Relaxed crystal structures

CeNi2Sn2 (I4/mmm), relaxed in r2SCAN:
{"group": "I4/mmm", "cell": {"a": 4.441, "c": 10.359}, "sites": [["Ce", "2a", 0, 0, 0], ["Ni", "4d", 0, 0.5, 0.25], ["Sn", "4e", 0, 0, 0.3613]]}

ThPt2Sn2 (P4/nmm), relaxed in r2SCAN:
{"group": "P4/nmm", "origin": 2, "cell": {"a": 4.588, "c": 10.577}, "sites": [["Th", "2c", 0.25, 0.25, 0.2303], ["Pt", "2a", 0.75, 0.25, 0], ["Pt", "2c", 0.25, 0.25, 0.6281], ["Sn", "2b", 0.75, 0.25, 0.5], ["Sn", "2c", 0.25, 0.25, 0.8714]]}

ScPt2Sn2 (P-3m1), relaxed in r2SCAN:
{"group": "P-3m1", "cell": {"a": 4.568, "c": 5.789}, "sites": [["Sc", "1a", 0, 0, 0], ["Pt", "2d", "1/3", "2/3", 0.2225], ["Sn", "2d", "1/3", "2/3", 0.6921]]}

ScRh2Sn2 (P-3m1), relaxed in r2SCAN:
{"group": "P-3m1", "cell": {"a": 4.52, "c": 5.413}, "sites": [["Sc", "1a", 0, 0, 0], ["Rh", "2d", "1/3", "2/3", 0.1655], ["Sn", "2d", "1/3", "2/3", 0.6592]]}

CePt2Sn2 (P21/m), relaxed in r2SCAN:
{"group": "P2_1/m", "cell": {"a": 4.703, "b": 4.628, "c": 10.365, "beta": 92.43}, "sites": [["Ce", "2e", 0.2334, 0.25, 0.2448], ["Pt", "2e", 0.2635, 0.25, 0.627], ["Pt", "2e", 0.8138, 0.25, 0.0031], ["Sn", "2e", 0.3022, 0.25, 0.8792], ["Sn", "2e", 0.7521, 0.25, 0.5014]]}

Sc2PtSn2 (Immm), relaxed in r2SCAN:
{"group": "Immm", "cell": {"a": 4.093, "b": 6.265, "c": 8.531}, "sites": [["Pt", "2a", 0, 0, 0], ["Sc", "4j", 0.5, 0, 0.2867], ["Sn", "4h", 0, 0.229, 0.5]]}

LuPt2Sn2 (P63/mmc), relaxed in r2SCAN:
{"group": "P6_3/mmc", "cell": {"a": 4.471, "c": 12.746}, "sites": [["Lu", "2b", 0, 0, 0.25], ["Pt", "4f", "1/3", "2/3", 0.1396], ["Sn", "4f", "1/3", "2/3", 0.9265]]}

ScPt2Sn2 (P63/mmc), relaxed in r2SCAN:
{"group": "P6_3/mmc", "cell": {"a": 4.413, "c": 12.624}, "sites": [["Sc", "2b", 0, 0, 0.25], ["Pt", "4f", "1/3", "2/3", 0.1417], ["Sn", "4f", "1/3", "2/3", 0.9253]]}

LaPt2Sn2 (P63/mmc), relaxed in r2SCAN:
{"group": "P6_3/mmc", "cell": {"a": 4.631, "c": 12.997}, "sites": [["La", "2b", 0, 0, 0.25], ["Pt", "4f", "1/3", "2/3", 0.1333], ["Sn", "4f", "1/3", "2/3", 0.9279]]}

LaPt2Sn2 (Pmmn), relaxed in r2SCAN:
{"group": "Pmmn", "origin": 2, "cell": {"a": 4.588, "b": 10.126, "c": 5.006}, "sites": [["La", "2a", 0.25, 0.25, 0.2208], ["Pt", "4e", 0.25, 0.5039, 0.8285], ["Sn", "4e", 0.25, 0.6061, 0.3315]]}
